Relaxed structures from a DFT study of interstitial F at the basal ⟨a⟩ edge dislocation in Co (P63/mmc)

They can include metastable forms and reference structures, such as a clean host or a free molecule. Learned potentials proposed many of the starting structures, and made any amorphous part.

The defect in the dipole's cell (Co744F, net moment 1234.7 μB), relaxed in RPBE with the first 496 atoms held:
745
Lattice="39.1538 0 0 0.0682 24.4975 2.1788 0 0 8.7151" pbc="T T T"
Co 9.427 5.296 0.511
Co 12.111 5.293 0.528
Co 4.012 5.225 0.642
Co 6.728 5.303 0.561
Co 14.832 5.261 0.603
Co 19.924 0.987 0.742
Co 1.569 1.085 0.725
Co 17.309 1.12 0.718
Co 4.181 1.202 0.7
Co 14.694 1.227 0.691
Co 6.795 1.272 0.68
Co 9.428 1.291 0.673
Co 12.07 1.279 0.676
Co 25.227 4.828 0.71
Co 22.678 4.904 0.705
Co 35.397 4.888 0.71
Co 20.113 5.01 0.694
Co 37.952 4.985 0.704
Co 1.378 5.101 0.686
Co 17.511 5.135 0.667
Co 5.88 9.446 0.857
Co 10.704 9.447 0.927
Co 8.297 9.457 0.914
Co 13.114 9.45 0.887
Co 8.098 3.301 1.234
Co 10.758 3.294 1.22
Co 2.815 3.167 1.345
Co 16.056 3.208 1.316
Co 5.452 3.277 1.287
Co 13.414 3.287 1.257
Co 21.295 2.939 1.408
Co 36.756 2.914 1.421
Co 0.197 3.033 1.391
Co 18.688 3.068 1.37
Co 26.546 6.84 1.409
Co 29.05 6.818 1.407
Co 31.555 6.834 1.409
Co 24.046 6.899 1.417
Co 34.058 6.886 1.416
Co 21.556 6.989 1.432
Co 36.555 6.968 1.428
Co 39.034 7.077 1.449
Co 24.162 10.996 1.392
Co 21.711 11.099 1.433
Co 36.426 11.074 1.426
Co 19.091 7.109 1.463
Co 2.326 7.209 1.496
Co 16.668 7.256 1.538
Co 19.27 11.233 1.478
Co 38.873 11.199 1.466
Co 2.159 11.333 1.507
Co 16.831 11.371 1.524
Co 19.377 15.364 1.459
Co 2.073 15.455 1.482
Co 4.541 15.55 1.504
Co 16.923 15.485 1.489
Co 7.018 15.61 1.521
Co 9.498 15.634 1.53
Co 11.977 15.621 1.527
Co 14.454 15.571 1.511
Co 4.726 7.351 1.606
Co 4.603 11.448 1.552
Co 7.053 11.51 1.598
Co 9.497 11.519 1.625
Co 11.937 11.513 1.614
Co 14.385 11.471 1.573
Co 7.105 7.394 1.748
Co 14.284 7.38 1.679
Co 9.499 7.357 1.81
Co 11.901 7.366 1.789
Co 8.084 5.301 2.708
Co 10.768 5.293 2.689
Co 13.466 5.29 2.739
Co 2.685 5.163 2.847
Co 16.184 5.202 2.819
Co 5.364 5.279 2.782
Co 24.104 8.946 2.848
Co 26.58 8.887 2.831
Co 29.059 8.865 2.824
Co 31.539 8.88 2.83
Co 34.017 8.931 2.846
Co 21.736 13.16 2.842
Co 21.228 0.921 2.93
Co 0.264 1.021 2.915
Co 2.875 1.147 2.892
Co 18.617 1.054 2.909
Co 5.487 1.244 2.867
Co 16.001 1.18 2.883
Co 8.109 1.286 2.854
Co 10.75 1.288 2.852
Co 13.384 1.26 2.861
Co 34.124 4.849 2.89
Co 23.953 4.862 2.887
Co 36.673 4.933 2.886
Co 0.084 5.042 2.875
Co 21.398 4.954 2.88
Co 18.818 5.07 2.862
Co 21.639 9.041 2.872
Co 36.488 9.019 2.867
Co 38.945 9.135 2.894
Co 19.189 9.169 2.905
Co 2.234 9.27 2.934
Co 19.297 13.301 2.887
Co 38.848 13.268 2.879
Co 2.138 13.397 2.919
Co 16.854 13.429 2.932
Co 19.474 17.422 2.902
Co 2 17.507 2.923
Co 17 17.535 2.927
Co 4.494 17.596 2.936
Co 14.507 17.618 2.94
Co 6.996 17.656 2.944
Co 9.501 17.681 2.947
Co 12.005 17.668 2.946
Co 1.774 21.559 2.94
Co 17.234 21.588 2.938
Co 4.356 21.657 2.92
Co 6.929 21.723 2.91
Co 12.077 21.736 2.91
Co 14.652 21.68 2.919
Co 9.502 21.751 2.907
Co 16.754 9.315 2.956
Co 4.665 9.403 2.997
Co 14.325 9.43 3.032
Co 4.591 13.5 2.958
Co 14.402 13.522 2.971
Co 7.047 13.562 2.987
Co 9.499 13.581 2.998
Co 11.949 13.57 2.994
Co 19.834 21.465 2.972
Co 9.501 9.449 3.107
Co 7.091 9.462 3.068
Co 11.908 9.45 3.091
Co 6.774 3.299 3.437
Co 9.428 3.297 3.399
Co 12.088 3.293 3.412
Co 1.503 3.099 3.549
Co 17.375 3.14 3.523
Co 4.133 3.23 3.496
Co 14.736 3.26 3.465
Co 22.59 2.884 3.6
Co 19.995 3.001 3.57
Co 38.051 2.971 3.586
Co 27.798 6.824 3.586
Co 30.302 6.821 3.586
Co 22.799 6.94 3.602
Co 25.295 6.865 3.591
Co 32.807 6.855 3.591
Co 35.308 6.923 3.6
Co 20.319 7.046 3.622
Co 37.798 7.02 3.615
Co 1.109 7.141 3.646
Co 22.936 11.042 3.591
Co 35.2 11.022 3.585
Co 37.65 11.134 3.625
Co 20.49 11.164 3.634
Co 20.598 15.294 3.617
Co 0.845 15.397 3.647
Co 3.142 19.59 3.646
Co 15.861 19.616 3.647
Co 5.689 19.667 3.643
Co 8.231 19.712 3.642
Co 10.772 19.718 3.642
Co 13.314 19.685 3.644
Co 0.411 23.512 3.613
Co 18.601 23.545 3.607
Co 3.012 23.633 3.595
Co 5.606 23.722 3.579
Co 13.402 23.739 3.573
Co 15.998 23.662 3.589
Co 8.2 23.768 3.565
Co 10.802 23.773 3.561
Co 17.873 7.18 3.671
Co 3.531 7.281 3.721
Co 0.939 11.266 3.665
Co 18.051 11.304 3.68
Co 3.38 11.396 3.708
Co 15.61 11.429 3.727
Co 18.152 15.428 3.654
Co 3.305 15.506 3.672
Co 15.69 15.533 3.68
Co 5.779 15.585 3.692
Co 8.258 15.627 3.706
Co 10.738 15.632 3.709
Co 13.216 15.601 3.699
Co 18.421 19.517 3.656
Co 15.473 7.331 3.782
Co 5.828 11.487 3.755
Co 8.277 11.519 3.794
Co 10.717 11.517 3.803
Co 13.16 11.499 3.775
Co 5.916 7.396 3.861
Co 13.095 7.382 3.925
Co 8.299 7.373 3.97
Co 10.701 7.354 3.988
Co 6.728 5.302 4.919
Co 9.427 5.296 4.868
Co 12.111 5.294 4.886
Co 14.694 1.227 5.049
Co 6.795 1.272 5.037
Co 9.428 1.291 5.031
Co 12.07 1.279 5.034
Co 1.378 5.101 5.043
Co 17.511 5.135 5.024
Co 4.011 5.226 4.999
Co 14.831 5.261 4.96
Co 25.342 8.911 5.017
Co 27.82 8.871 5.004
Co 30.299 8.868 5.004
Co 32.779 8.901 5.016
Co 22.87 8.989 5.038
Co 35.254 8.971 5.035
Co 20.517 13.23 5.044
Co 37.628 13.2 5.037
Co 19.924 0.987 5.099
Co 1.569 1.085 5.083
Co 17.309 1.12 5.075
Co 4.181 1.202 5.058
Co 25.227 4.828 5.067
Co 22.678 4.904 5.063
Co 35.397 4.888 5.068
Co 20.113 5.01 5.052
Co 37.952 4.985 5.061
Co 20.412 9.102 5.065
Co 37.719 9.074 5.058
Co 1.014 9.201 5.09
Co 17.97 9.241 5.106
Co 3.45 9.34 5.14
Co 0.915 13.334 5.078
Co 18.077 13.368 5.088
Co 3.363 13.453 5.117
Co 15.628 13.481 5.131
Co 0.76 17.452 5.092
Co 18.241 17.482 5.096
Co 3.245 17.555 5.109
Co 5.744 17.63 5.119
Co 13.257 17.647 5.123
Co 15.755 17.58 5.113
Co 8.248 17.673 5.125
Co 10.753 17.679 5.126
Co 18.531 21.53 5.132
Co 3.067 21.612 5.108
Co 15.941 21.639 5.106
Co 5.642 21.695 5.093
Co 8.215 21.742 5.087
Co 10.789 21.749 5.087
Co 13.364 21.713 5.092
Co 5.88 9.446 5.214
Co 15.539 9.382 5.171
Co 13.114 9.45 5.245
Co 5.819 13.536 5.153
Co 8.274 13.576 5.174
Co 10.724 13.579 5.176
Co 13.175 13.552 5.164
Co 10.704 9.447 5.285
Co 8.297 9.457 5.272
Co 5.452 3.278 5.645
Co 8.099 3.301 5.591
Co 10.759 3.294 5.577
Co 13.414 3.287 5.615
Co 0.197 3.033 5.748
Co 18.688 3.068 5.727
Co 2.815 3.167 5.703
Co 16.056 3.208 5.674
Co 24.162 10.996 5.749
Co 6.902 23.75 5.75
Co 9.5 23.775 5.739
Co 12.103 23.761 5.744
Co 21.295 2.939 5.766
Co 36.756 2.914 5.778
Co 26.546 6.84 5.767
Co 29.05 6.818 5.765
Co 31.555 6.834 5.767
Co 24.046 6.899 5.774
Co 34.058 6.886 5.774
Co 21.556 6.989 5.789
Co 36.555 6.968 5.786
Co 19.091 7.109 5.82
Co 39.034 7.077 5.806
Co 21.711 11.099 5.791
Co 36.426 11.074 5.784
Co 19.27 11.233 5.835
Co 38.873 11.199 5.823
Co 19.377 15.364 5.816
Co 2.073 15.455 5.839
Co 16.923 15.485 5.847
Co 1.865 19.542 5.828
Co 19.71 19.459 5.843
Co 4.416 19.633 5.823
Co 17.138 19.57 5.829
Co 6.96 19.694 5.821
Co 9.501 19.72 5.82
Co 12.043 19.706 5.822
Co 14.587 19.655 5.824
Co 19.906 23.478 5.797
Co 1.712 23.575 5.783
Co 17.298 23.608 5.777
Co 4.309 23.683 5.766
Co 14.7 23.706 5.76
Co 2.326 7.209 5.854
Co 16.668 7.256 5.895
Co 2.159 11.333 5.865
Co 4.603 11.448 5.91
Co 16.831 11.371 5.882
Co 14.385 11.471 5.93
Co 4.541 15.55 5.861
Co 7.018 15.61 5.879
Co 9.498 15.634 5.888
Co 11.977 15.621 5.884
Co 14.454 15.571 5.869
Co 4.726 7.352 5.964
Co 14.284 7.38 6.036
Co 7.053 11.51 5.956
Co 9.497 11.519 5.982
Co 11.937 11.513 5.972
Co 7.105 7.393 6.106
Co 11.901 7.366 6.147
Co 9.498 7.357 6.167
Co 10.768 5.293 7.047
Co 5.364 5.28 7.14
Co 8.084 5.301 7.065
Co 13.467 5.29 7.097
Co 2.875 1.147 7.249
Co 5.487 1.244 7.225
Co 16.001 1.18 7.24
Co 8.109 1.286 7.211
Co 10.75 1.288 7.21
Co 13.385 1.26 7.218
Co 34.124 4.849 7.248
Co 23.953 4.862 7.244
Co 36.673 4.933 7.244
Co 0.084 5.042 7.233
Co 21.398 4.954 7.237
Co 18.818 5.07 7.22
Co 2.685 5.163 7.205
Co 16.184 5.202 7.176
Co 24.104 8.946 7.205
Co 26.58 8.887 7.188
Co 29.059 8.865 7.181
Co 31.539 8.88 7.188
Co 34.017 8.931 7.204
Co 21.639 9.041 7.229
Co 36.488 9.019 7.225
Co 21.736 13.16 7.199
Co 19.297 13.3 7.245
Co 38.848 13.268 7.237
Co 21.228 0.921 7.288
Co 0.264 1.021 7.273
Co 18.617 1.054 7.266
Co 38.945 9.135 7.252
Co 19.189 9.169 7.262
Co 2.234 9.27 7.291
Co 16.754 9.314 7.314
Co 2.138 13.397 7.276
Co 16.854 13.429 7.289
Co 4.591 13.5 7.315
Co 14.402 13.522 7.328
Co 7.047 13.562 7.345
Co 19.474 17.422 7.259
Co 2 17.507 7.28
Co 17.001 17.535 7.285
Co 4.494 17.596 7.293
Co 14.507 17.618 7.297
Co 6.996 17.656 7.302
Co 9.501 17.681 7.305
Co 12.005 17.668 7.304
Co 19.834 21.465 7.33
Co 1.774 21.558 7.298
Co 17.234 21.588 7.296
Co 4.356 21.658 7.278
Co 6.929 21.723 7.268
Co 12.077 21.736 7.267
Co 14.652 21.68 7.276
Co 9.502 21.751 7.265
Co 4.665 9.403 7.354
Co 14.325 9.43 7.389
Co 7.091 9.461 7.426
Co 11.908 9.45 7.449
Co 9.499 13.581 7.356
Co 11.949 13.57 7.351
Co 9.501 9.449 7.464
Co 6.773 3.299 7.794
Co 9.428 3.296 7.756
Co 12.088 3.293 7.769
Co 14.736 3.26 7.823
Co 19.995 3.001 7.927
Co 38.051 2.971 7.944
Co 1.503 3.099 7.906
Co 17.375 3.14 7.881
Co 4.133 3.23 7.853
Co 27.798 6.824 7.944
Co 30.302 6.821 7.944
Co 25.295 6.865 7.948
Co 32.807 6.855 7.948
Co 22.936 11.042 7.948
Co 35.2 11.022 7.943
Co 5.605 23.722 7.937
Co 13.402 23.739 7.93
Co 15.998 23.662 7.947
Co 8.2 23.768 7.922
Co 10.802 23.773 7.919
Co 22.59 2.884 7.958
Co 22.799 6.94 7.959
Co 35.308 6.923 7.958
Co 20.319 7.046 7.98
Co 37.798 7.02 7.973
Co 1.109 7.141 8.003
Co 17.873 7.18 8.028
Co 37.65 11.134 7.982
Co 20.49 11.164 7.992
Co 0.939 11.266 8.022
Co 18.051 11.304 8.037
Co 20.598 15.294 7.975
Co 0.845 15.397 8.005
Co 18.152 15.428 8.011
Co 3.305 15.506 8.03
Co 15.69 15.532 8.037
Co 5.779 15.585 8.049
Co 18.421 19.517 8.013
Co 3.142 19.59 8.003
Co 15.861 19.616 8.005
Co 5.689 19.667 8
Co 8.231 19.712 7.999
Co 10.772 19.718 8
Co 13.314 19.685 8.001
Co 0.411 23.512 7.971
Co 18.601 23.545 7.965
Co 3.012 23.633 7.953
Co 3.531 7.281 8.078
Co 15.473 7.33 8.139
Co 3.38 11.396 8.066
Co 15.61 11.429 8.085
Co 5.828 11.487 8.112
Co 13.16 11.5 8.132
Co 8.258 15.627 8.063
Co 10.738 15.632 8.067
Co 13.216 15.601 8.056
Co 5.916 7.397 8.218
Co 8.276 11.519 8.152
Co 10.717 11.517 8.16
Co 8.298 7.372 8.327
Co 10.701 7.354 8.346
Co 13.095 7.382 8.282
Co 25.342 8.911 9.374
Co 27.82 8.871 9.362
Co 30.299 8.868 9.361
Co 32.779 8.901 9.373
Co 22.87 8.989 9.395
Co 35.254 8.971 9.392
Co 20.412 9.102 9.423
Co 37.719 9.074 9.416
Co 1.014 9.201 9.448
Co 20.517 13.23 9.401
Co 37.628 13.2 9.395
Co 0.915 13.334 9.435
Co 18.077 13.368 9.446
Co 0.76 17.452 9.449
Co 5.642 21.695 9.45
Co 8.215 21.742 9.444
Co 10.789 21.749 9.444
Co 13.364 21.713 9.449
Co 17.97 9.241 9.464
Co 3.45 9.34 9.498
Co 15.539 9.382 9.529
Co 3.363 13.453 9.475
Co 5.819 13.536 9.511
Co 15.628 13.481 9.489
Co 8.274 13.576 9.531
Co 10.724 13.579 9.534
Co 13.175 13.551 9.521
Co 18.241 17.482 9.453
Co 3.245 17.555 9.466
Co 5.744 17.63 9.477
Co 13.257 17.647 9.48
Co 15.755 17.58 9.471
Co 8.248 17.673 9.482
Co 10.753 17.679 9.484
Co 18.531 21.53 9.49
Co 3.066 21.612 9.465
Co 15.941 21.639 9.463
Co 1.712 23.575 10.14
Co 17.298 23.608 10.134
Co 4.309 23.683 10.124
Co 6.902 23.75 10.108
Co 14.7 23.706 10.117
Co 9.5 23.776 10.097
Co 12.103 23.761 10.102
Co 1.865 19.542 10.185
Co 19.71 19.459 10.2
Co 4.416 19.632 10.18
Co 17.138 19.57 10.187
Co 6.96 19.694 10.178
Co 9.501 19.72 10.178
Co 12.043 19.706 10.179
Co 14.587 19.655 10.181
Co 19.906 23.478 10.154
Co 38.122 0.964 0.743
Co 27.771 4.78 0.708
Co 30.31 4.777 0.708
Co 32.851 4.817 0.711
Co 27.73 0.707 0.78
Co 30.329 0.703 0.779
Co 25.128 0.779 0.774
Co 32.928 0.767 0.772
Co 22.529 0.87 0.758
Co 35.523 0.851 0.755
Co 29.033 2.733 1.441
Co 23.883 2.841 1.427
Co 26.464 2.767 1.436
Co 31.602 2.759 1.438
Co 34.177 2.826 1.431
Co 26.611 10.924 1.371
Co 29.066 10.9 1.361
Co 31.522 10.917 1.371
Co 33.976 10.98 1.394
Co 24.246 15.098 1.364
Co 33.902 15.085 1.367
Co 21.818 15.227 1.42
Co 36.332 15.206 1.42
Co 38.772 15.333 1.455
F 29.092 18.827 2.261
Co 29.074 16.836 2.622
Co 31.475 17.048 2.649
Co 26.675 17.065 2.643
Co 29.07 12.932 2.751
Co 24.175 13.044 2.802
Co 26.62 12.96 2.762
Co 31.521 12.952 2.764
Co 33.968 13.03 2.803
Co 36.408 13.14 2.841
Co 24.304 17.141 2.761
Co 33.846 17.131 2.769
Co 23.826 0.82 2.941
Co 34.23 0.804 2.939
Co 36.823 0.905 2.927
Co 26.5 4.799 2.887
Co 29.041 4.773 2.886
Co 31.58 4.793 2.888
Co 21.912 17.287 2.855
Co 36.241 17.268 2.857
Co 38.681 17.392 2.9
Co 26.427 0.74 2.953
Co 29.03 0.698 2.958
Co 31.632 0.732 2.952
Co 25.066 21.212 3.047
Co 33.118 21.199 3.039
Co 22.433 21.337 2.994
Co 35.751 21.319 2.983
Co 38.351 21.442 2.952
Co 27.713 21.183 3.112
Co 30.472 21.176 3.108
Co 27.837 10.907 3.546
Co 30.294 10.904 3.546
Co 25.451 15.041 3.512
Co 27.856 14.965 3.482
Co 30.289 14.959 3.483
Co 32.697 15.029 3.516
Co 27.749 2.744 3.619
Co 30.318 2.741 3.62
Co 25.173 2.801 3.61
Co 32.89 2.79 3.613
Co 35.466 2.87 3.605
Co 32.751 10.942 3.562
Co 25.383 10.953 3.561
Co 35.121 15.139 3.578
Co 23.027 15.155 3.577
Co 37.552 15.27 3.618
Co 23.817 23.3 3.644
Co 34.368 23.284 3.642
Co 21.207 23.419 3.626
Co 36.973 23.396 3.627
Co 23.594 19.272 3.711
Co 34.588 19.257 3.701
Co 20.987 19.397 3.674
Co 37.192 19.374 3.665
Co 0.598 19.486 3.651
Co 26.438 23.208 3.657
Co 29.095 23.157 3.657
Co 31.75 23.198 3.656
Co 26.309 19.175 3.808
Co 31.875 19.162 3.799
Co 29.086 19.209 4.187
Co 27.865 17.077 4.779
Co 30.286 17.07 4.781
Co 27.849 12.943 4.941
Co 30.291 12.939 4.942
Co 25.494 17.09 4.871
Co 32.656 17.077 4.88
Co 25.4 13.002 4.961
Co 32.742 12.989 4.964
Co 22.956 13.099 5.002
Co 35.187 13.081 5.002
Co 23.115 17.213 4.998
Co 35.037 17.198 5.002
Co 27.73 0.718 5.139
Co 30.329 0.714 5.138
Co 25.121 0.78 5.123
Co 32.935 0.768 5.122
Co 22.524 0.873 5.113
Co 35.528 0.854 5.11
Co 38.123 0.965 5.099
Co 27.771 4.782 5.065
Co 30.31 4.779 5.066
Co 32.851 4.818 5.067
Co 37.455 17.331 5.063
Co 20.7 17.353 5.063
Co 37.058 21.384 5.143
Co 0.492 21.504 5.122
Co 23.739 21.28 5.189
Co 34.445 21.265 5.18
Co 21.125 21.407 5.156
Co 26.397 21.185 5.273
Co 31.788 21.173 5.267
Co 29.092 21.215 5.375
Co 29.073 15.008 5.639
Co 26.61 10.925 5.73
Co 29.066 10.9 5.722
Co 31.523 10.917 5.731
Co 26.66 15.014 5.665
Co 31.487 15.004 5.667
Co 24.241 15.094 5.728
Co 33.908 15.08 5.731
Co 29.033 2.739 5.8
Co 23.883 2.842 5.785
Co 26.461 2.768 5.794
Co 31.605 2.761 5.796
Co 34.178 2.828 5.789
Co 33.977 10.98 5.753
Co 21.814 15.224 5.779
Co 36.336 15.202 5.779
Co 38.774 15.333 5.813
Co 38.477 19.431 5.833
Co 27.751 23.2 5.836
Co 30.439 23.195 5.836
Co 33.065 23.246 5.821
Co 25.122 23.259 5.823
Co 35.673 23.341 5.811
Co 22.512 23.36 5.813
Co 38.272 23.456 5.798
Co 24.901 19.223 5.889
Co 33.283 19.21 5.879
Co 22.277 19.339 5.862
Co 35.904 19.32 5.852
Co 30.546 19.169 6.048
Co 27.635 19.176 6.054
Co 29.076 17.128 6.914
Co 26.691 17.076 6.981
Co 31.458 17.064 6.988
Co 29.07 12.947 7.11
Co 26.622 12.974 7.125
Co 31.519 12.966 7.127
Co 33.831 17.146 7.13
Co 24.32 17.159 7.123
Co 26.501 4.798 7.245
Co 29.041 4.773 7.245
Co 31.579 4.792 7.246
Co 24.177 13.047 7.161
Co 33.965 13.033 7.163
Co 36.406 13.14 7.2
Co 21.917 17.287 7.214
Co 36.235 17.268 7.216
Co 26.423 0.74 7.31
Co 29.03 0.698 7.315
Co 31.635 0.732 7.309
Co 23.823 0.828 7.296
Co 34.233 0.813 7.295
Co 36.824 0.907 7.285
Co 38.68 17.392 7.257
Co 22.424 21.346 7.347
Co 35.76 21.328 7.337
Co 38.354 21.444 7.308
Co 25.033 21.245 7.385
Co 33.151 21.232 7.378
Co 27.714 21.171 7.508
Co 30.471 21.164 7.504
Co 27.871 15.014 7.813
Co 30.275 15.007 7.814
Co 27.839 10.907 7.898
Co 30.292 10.903 7.898
Co 32.748 10.946 7.918
Co 25.385 10.957 7.917
Co 25.455 15.05 7.877
Co 32.693 15.038 7.88
Co 35.118 15.143 7.934
Co 23.03 15.159 7.932
Co 27.749 2.742 7.977
Co 30.318 2.738 7.978
Co 25.173 2.801 7.97
Co 32.891 2.789 7.973
Co 35.468 2.871 7.964
Co 37.552 15.269 7.976
Co 34.611 19.269 8.046
Co 20.983 19.397 8.028
Co 37.197 19.375 8.018
Co 0.599 19.486 8.008
Co 26.43 23.234 7.998
Co 29.095 23.172 8.003
Co 31.758 23.225 7.997
Co 23.811 23.311 8.002
Co 34.374 23.295 8
Co 21.205 23.422 7.983
Co 36.975 23.399 7.984
Co 26.182 19.189 8.067
Co 32.002 19.178 8.057
Co 23.572 19.285 8.056
Co 29.09 19.189 8.153
Co 27.889 17.068 9.109
Co 30.261 17.058 9.112
Co 25.517 17.112 9.24
Co 32.632 17.101 9.248
Co 27.84 12.942 9.286
Co 30.3 12.937 9.287
Co 25.397 13.004 9.319
Co 32.745 12.992 9.322
Co 22.955 13.101 9.359
Co 35.188 13.083 9.359
Co 23.124 17.221 9.351
Co 35.028 17.207 9.356
Co 37.454 17.331 9.418
Co 20.701 17.352 9.418
Co 23.722 21.291 9.547
Co 34.462 21.276 9.539
Co 21.122 21.409 9.513
Co 37.062 21.386 9.5
Co 0.492 21.503 9.48
Co 29.093 21.203 9.647
Co 26.319 21.277 9.583
Co 31.865 21.267 9.578
Co 26.67 15.015 10.022
Co 29.073 14.952 9.972
Co 31.477 15.004 10.024
Co 27.282 19.239 10.163
Co 30.903 19.226 10.155
Co 22.264 19.34 10.221
Co 35.918 19.321 10.211
Co 38.478 19.431 10.192
Co 27.753 23.189 10.187
Co 30.437 23.184 10.187
Co 25.105 23.279 10.196
Co 33.083 23.266 10.194
Co 35.679 23.345 10.172
Co 22.506 23.364 10.174
Co 38.274 23.457 10.157
Co 24.849 19.224 10.272
Co 33.336 19.212 10.262
